Relaxed structures from a DFT study of CO adsorbed on Ru(0001) precovered with 7.9 CO per nm²

They can include metastable forms and reference structures, such as a clean host or a free molecule. Learned potentials proposed many of the starting structures, and made any amorphous part.

A slab (C9O9Ru64), relaxed in rev-vdW-DF2 with the first 32 atoms held:
82
Lattice="10.8425 0 0 -5.4212 9.3898 0 0 0 22.5" pbc="T T F"
Ru 0 1.565 6
Ru 2.711 1.565 6
Ru 5.421 1.565 6
Ru 8.132 1.565 6
Ru -1.355 3.912 6
Ru 1.355 3.912 6
Ru 4.066 3.912 6
Ru 6.777 3.912 6
Ru -2.711 6.26 6
Ru 0 6.26 6
Ru 2.711 6.26 6
Ru 5.421 6.26 6
Ru -4.066 8.607 6
Ru -1.355 8.607 6
Ru 1.355 8.607 6
Ru 4.066 8.607 6
Ru 1.355 0.783 8.138
Ru 4.066 0.783 8.138
Ru 6.777 0.783 8.138
Ru 9.487 0.783 8.138
Ru 0 3.13 8.138
Ru 2.711 3.13 8.138
Ru 5.421 3.13 8.138
Ru 8.132 3.13 8.138
Ru -1.355 5.477 8.138
Ru 1.355 5.477 8.138
Ru 4.066 5.477 8.138
Ru 6.777 5.477 8.138
Ru -2.711 7.825 8.138
Ru 0 7.825 8.138
Ru 2.711 7.825 8.138
Ru 5.421 7.825 8.138
Ru 0.005 1.559 10.232
Ru 5.434 1.559 10.233
Ru 1.36 8.609 10.242
Ru 4.069 8.61 10.24
Ru 2.717 1.554 10.264
Ru 8.137 1.556 10.259
Ru -1.337 3.906 10.264
Ru 1.356 3.907 10.266
Ru 4.077 3.905 10.265
Ru 6.77 3.909 10.264
Ru -2.704 6.247 10.251
Ru 0.011 6.237 10.259
Ru 5.424 6.237 10.258
Ru 2.717 6.251 10.258
Ru -4.048 8.612 10.257
Ru -1.362 8.612 10.256
Ru -1.348 5.47 12.314
Ru 6.77 5.468 12.315
Ru -2.706 7.799 12.341
Ru 1.378 0.761 12.437
Ru 4.048 0.76 12.435
Ru 6.803 0.758 12.433
Ru 9.466 0.758 12.427
Ru 0.003 3.168 12.354
Ru 2.715 3.155 12.397
Ru 5.424 3.17 12.353
Ru 8.137 3.182 12.402
Ru 1.326 5.449 12.372
Ru 4.091 5.451 12.375
Ru -0.023 7.777 12.381
Ru 2.715 7.831 12.393
Ru 5.447 7.779 12.38
C -0.009 1.429 13.849
C 2.732 6.351 13.803
C 2.702 0.191 13.942
C 5.447 1.431 13.85
C 8.12 0.176 13.964
C 2.707 3.22 14.311
C 8.132 3.473 14.291
C -0.126 7.62 14.286
C 5.548 7.621 14.286
O -0.02 1.719 15
O 5.438 1.725 14.999
O 2.7 6.204 14.981
O 8.134 0.072 15.137
O -2.709 9.354 15.099
O 8.13 3.635 15.432
O -0.179 7.543 15.433
O 5.597 7.543 15.432
O 2.703 3.232 15.459

A slab (C9O9Ru64), relaxed in rev-vdW-DF2 with the first 32 atoms held:
82
Lattice="10.8425 0 0 -5.4212 9.3898 0 0 0 22.5" pbc="T T F"
Ru 0 1.565 6
Ru 2.711 1.565 6
Ru 5.421 1.565 6
Ru 8.132 1.565 6
Ru -1.355 3.912 6
Ru 1.355 3.912 6
Ru 4.066 3.912 6
Ru 6.777 3.912 6
Ru -2.711 6.26 6
Ru 0 6.26 6
Ru 2.711 6.26 6
Ru 5.421 6.26 6
Ru -4.066 8.607 6
Ru -1.355 8.607 6
Ru 1.355 8.607 6
Ru 4.066 8.607 6
Ru 1.355 0.783 8.138
Ru 4.066 0.783 8.138
Ru 6.777 0.783 8.138
Ru 9.487 0.783 8.138
Ru 0 3.13 8.138
Ru 2.711 3.13 8.138
Ru 5.421 3.13 8.138
Ru 8.132 3.13 8.138
Ru -1.355 5.477 8.138
Ru 1.355 5.477 8.138
Ru 4.066 5.477 8.138
Ru 6.777 5.477 8.138
Ru -2.711 7.825 8.138
Ru 0 7.825 8.138
Ru 2.711 7.825 8.138
Ru 5.421 7.825 8.138
Ru 2.728 1.541 10.248
Ru 4.078 3.916 10.248
Ru 0.014 1.572 10.256
Ru 5.42 1.564 10.25
Ru 8.135 1.555 10.253
Ru -1.347 3.9 10.251
Ru 1.352 3.91 10.271
Ru 6.791 3.905 10.258
Ru -2.707 6.245 10.253
Ru 2.716 6.243 10.278
Ru 0.013 6.264 10.261
Ru 5.421 6.263 10.258
Ru -4.075 8.595 10.258
Ru -1.341 8.6 10.265
Ru 1.365 8.604 10.26
Ru 4.073 8.607 10.258
Ru 1.365 0.783 12.303
Ru 4.062 0.783 12.312
Ru -0.005 3.118 12.315
Ru 1.352 5.465 12.319
Ru 4.072 5.465 12.318
Ru 0.002 7.815 12.317
Ru 5.433 7.809 12.311
Ru 6.757 0.737 12.402
Ru 9.532 0.767 12.42
Ru 2.678 3.126 12.424
Ru 5.391 3.127 12.4
Ru 8.154 3.111 12.396
Ru -1.306 5.485 12.422
Ru 6.758 5.496 12.415
Ru 2.716 7.755 12.426
Ru -2.703 7.858 12.423
C 2.048 3.168 14.218
C 2.869 7.098 14.207
C -2.622 8.424 14.237
C 6.57 0.326 14.251
C 9.964 0.499 14.25
C 8.232 3.046 14.297
C 5.096 3.062 14.28
C -0.92 5.645 14.274
C 6.6 5.769 14.29
O 1.716 3.189 15.329
O 2.95 6.756 15.314
O 6.453 0.106 15.381
O 10.204 0.333 15.371
O 4.965 3.021 15.427
O 8.274 3.018 15.449
O -0.703 5.745 15.407
O 6.505 5.916 15.432
O -2.569 8.73 15.354

A slab (C9O9Ru64), relaxed in rev-vdW-DF2 with the first 32 atoms held:
82
Lattice="10.8425 0 0 -5.4212 9.3898 0 0 0 22.5" pbc="T T F"
Ru 0 1.565 6
Ru 2.711 1.565 6
Ru 5.421 1.565 6
Ru 8.132 1.565 6
Ru -1.355 3.912 6
Ru 1.355 3.912 6
Ru 4.066 3.912 6
Ru 6.777 3.912 6
Ru -2.711 6.26 6
Ru 0 6.26 6
Ru 2.711 6.26 6
Ru 5.421 6.26 6
Ru -4.066 8.607 6
Ru -1.355 8.607 6
Ru 1.355 8.607 6
Ru 4.066 8.607 6
Ru 1.355 0.783 8.138
Ru 4.066 0.783 8.138
Ru 6.777 0.783 8.138
Ru 9.487 0.783 8.138
Ru 0 3.13 8.138
Ru 2.711 3.13 8.138
Ru 5.421 3.13 8.138
Ru 8.132 3.13 8.138
Ru -1.355 5.477 8.138
Ru 1.355 5.477 8.138
Ru 4.066 5.477 8.138
Ru 6.777 5.477 8.138
Ru -2.711 7.825 8.138
Ru 0 7.825 8.138
Ru 2.711 7.825 8.138
Ru 5.421 7.825 8.138
Ru 0.017 1.559 10.245
Ru 8.14 1.557 10.234
Ru -1.348 3.913 10.242
Ru 2.717 6.259 10.249
Ru 5.438 6.255 10.246
Ru -4.053 8.615 10.243
Ru 4.075 8.592 10.249
Ru 2.699 1.547 10.277
Ru 5.439 1.557 10.287
Ru 1.37 3.917 10.264
Ru 4.074 3.886 10.262
Ru 6.781 3.917 10.277
Ru -2.711 6.238 10.255
Ru 0.008 6.244 10.263
Ru -1.348 8.604 10.259
Ru 1.357 8.613 10.256
Ru 5.43 3.155 12.344
Ru -1.329 5.496 12.309
Ru 1.349 5.489 12.316
Ru 6.767 5.486 12.323
Ru 0.007 7.789 12.307
Ru 1.361 0.779 12.377
Ru 6.783 0.786 12.369
Ru 9.485 0.793 12.376
Ru 2.711 3.146 12.353
Ru 0.021 3.173 12.408
Ru 8.114 3.167 12.401
Ru 4.068 5.425 12.425
Ru -2.679 7.796 12.415
Ru 2.671 7.825 12.41
Ru 5.445 7.828 12.394
Ru 4.075 0.791 12.489
C 2.685 1.474 13.847
C 5.471 1.246 13.905
C 0.198 3.65 14.245
C 7.787 3.76 14.184
C 9.355 1.032 14.263
C 4.024 5.068 14.291
C -2.236 7.639 14.262
C 2.241 7.759 14.263
C 5.534 7.817 14.295
O 2.535 1.643 15.014
O 5.612 1.472 15.058
O 7.634 4.072 15.29
O 9.284 1.135 15.409
O 0.284 3.92 15.366
O 3.995 4.869 15.429
O -1.985 7.558 15.388
O 2.003 7.718 15.393
O 5.573 7.803 15.448

A slab (C9O9Ru64), relaxed in rev-vdW-DF2 with the first 32 atoms held:
82
Lattice="10.8425 0 0 -5.4212 9.3898 0 0 0 22.5" pbc="T T F"
Ru 0 1.565 6
Ru 2.711 1.565 6
Ru 5.421 1.565 6
Ru 8.132 1.565 6
Ru -1.355 3.912 6
Ru 1.355 3.912 6
Ru 4.066 3.912 6
Ru 6.777 3.912 6
Ru -2.711 6.26 6
Ru 0 6.26 6
Ru 2.711 6.26 6
Ru 5.421 6.26 6
Ru -4.066 8.607 6
Ru -1.355 8.607 6
Ru 1.355 8.607 6
Ru 4.066 8.607 6
Ru 1.355 0.783 8.138
Ru 4.066 0.783 8.138
Ru 6.777 0.783 8.138
Ru 9.487 0.783 8.138
Ru 0 3.13 8.138
Ru 2.711 3.13 8.138
Ru 5.421 3.13 8.138
Ru 8.132 3.13 8.138
Ru -1.355 5.477 8.138
Ru 1.355 5.477 8.138
Ru 4.066 5.477 8.138
Ru 6.777 5.477 8.138
Ru -2.711 7.825 8.138
Ru 0 7.825 8.138
Ru 2.711 7.825 8.138
Ru 5.421 7.825 8.138
Ru 1.364 3.9 10.249
Ru 0.004 1.555 10.25
Ru 2.719 1.559 10.257
Ru 5.421 1.563 10.252
Ru 8.146 1.567 10.258
Ru -1.346 3.915 10.277
Ru 4.067 3.912 10.252
Ru 6.787 3.902 10.273
Ru 5.429 6.247 10.257
Ru -2.709 6.255 10.273
Ru -0.002 6.258 10.261
Ru 2.732 6.256 10.254
Ru -4.054 8.609 10.25
Ru -1.34 8.606 10.252
Ru 1.355 8.591 10.255
Ru 4.066 8.617 10.256
Ru 9.489 0.769 12.31
Ru 8.134 3.146 12.321
Ru -1.374 5.471 12.319
Ru 4.058 5.479 12.311
Ru 6.792 5.468 12.318
Ru 0.009 7.831 12.314
Ru 2.715 7.825 12.302
Ru 1.336 0.769 12.397
Ru 4.09 0.77 12.399
Ru 6.815 0.768 12.424
Ru -0.042 3.137 12.417
Ru 2.709 3.152 12.396
Ru 5.454 3.165 12.417
Ru 1.351 5.516 12.423
Ru -2.693 7.778 12.419
Ru 5.392 7.795 12.423
C 7.331 0.599 14.246
C -0.612 3.304 14.224
C 5.802 3.547 14.246
C 1.183 6.105 14.222
C 4.941 7.431 14.233
C 1.126 0.672 14.286
C 4.252 0.701 14.294
C 2.651 3.397 14.283
C -2.593 7.293 14.253
O -0.915 3.4 15.339
O 1.087 6.418 15.335
O 4.704 7.227 15.35
O 7.618 0.516 15.365
O 1.012 0.632 15.434
O 4.332 0.657 15.444
O 2.639 3.517 15.431
O 6.002 3.757 15.368
O -2.544 7.018 15.377

A slab (C9O9Ru64), relaxed in rev-vdW-DF2 with the first 32 atoms held:
82
Lattice="10.8425 0 0 -5.4212 9.3898 0 0 0 22.5" pbc="T T F"
Ru 0 1.565 6
Ru 2.711 1.565 6
Ru 5.421 1.565 6
Ru 8.132 1.565 6
Ru -1.355 3.912 6
Ru 1.355 3.912 6
Ru 4.066 3.912 6
Ru 6.777 3.912 6
Ru -2.711 6.26 6
Ru 0 6.26 6
Ru 2.711 6.26 6
Ru 5.421 6.26 6
Ru -4.066 8.607 6
Ru -1.355 8.607 6
Ru 1.355 8.607 6
Ru 4.066 8.607 6
Ru 1.355 0.783 8.138
Ru 4.066 0.783 8.138
Ru 6.777 0.783 8.138
Ru 9.487 0.783 8.138
Ru 0 3.13 8.138
Ru 2.711 3.13 8.138
Ru 5.421 3.13 8.138
Ru 8.132 3.13 8.138
Ru -1.355 5.477 8.138
Ru 1.355 5.477 8.138
Ru 4.066 5.477 8.138
Ru 6.777 5.477 8.138
Ru -2.711 7.825 8.138
Ru 0 7.825 8.138
Ru 2.711 7.825 8.138
Ru 5.421 7.825 8.138
Ru -0.004 1.56 10.236
Ru 5.442 1.554 10.223
Ru 5.431 6.238 10.247
Ru 2.713 6.265 10.234
Ru -4.041 8.61 10.247
Ru 4.066 8.608 10.246
Ru 2.723 1.559 10.266
Ru 8.14 1.557 10.261
Ru -1.334 3.913 10.258
Ru 1.365 3.907 10.278
Ru 4.077 3.906 10.266
Ru 6.77 3.918 10.254
Ru 0.011 6.241 10.258
Ru -2.703 6.256 10.261
Ru -1.363 8.611 10.254
Ru 1.366 8.604 10.261
Ru 2.687 3.145 12.303
Ru -1.349 5.474 12.314
Ru 6.801 5.485 12.334
Ru -2.704 7.8 12.334
Ru 4.051 0.773 12.419
Ru 6.804 0.768 12.424
Ru 9.481 0.766 12.415
Ru 5.423 3.147 12.42
Ru 0.02 3.173 12.354
Ru 8.155 3.174 12.39
Ru 1.328 5.44 12.353
Ru 4.078 5.452 12.448
Ru -0.028 7.783 12.39
Ru 2.723 7.842 12.421
Ru 5.458 7.805 12.37
Ru 1.384 0.786 12.45
C 8.052 0.013 13.948
C 0.045 1.492 13.852
C 5.456 1.55 13.882
C 2.797 6.267 13.854
C 2.696 0.356 13.975
C 5.107 4.53 13.974
C 8.197 3.348 14.294
C -0.165 7.651 14.294
C 5.542 7.756 14.284
O -0.02 1.742 15.009
O 2.546 6.18 15.009
O 2.729 0.162 15.134
O 5.444 1.552 15.064
O 5.291 4.6 15.133
O 2.698 9.386 15.124
O 8.209 3.44 15.44
O -0.242 7.59 15.44
O 5.575 7.737 15.432
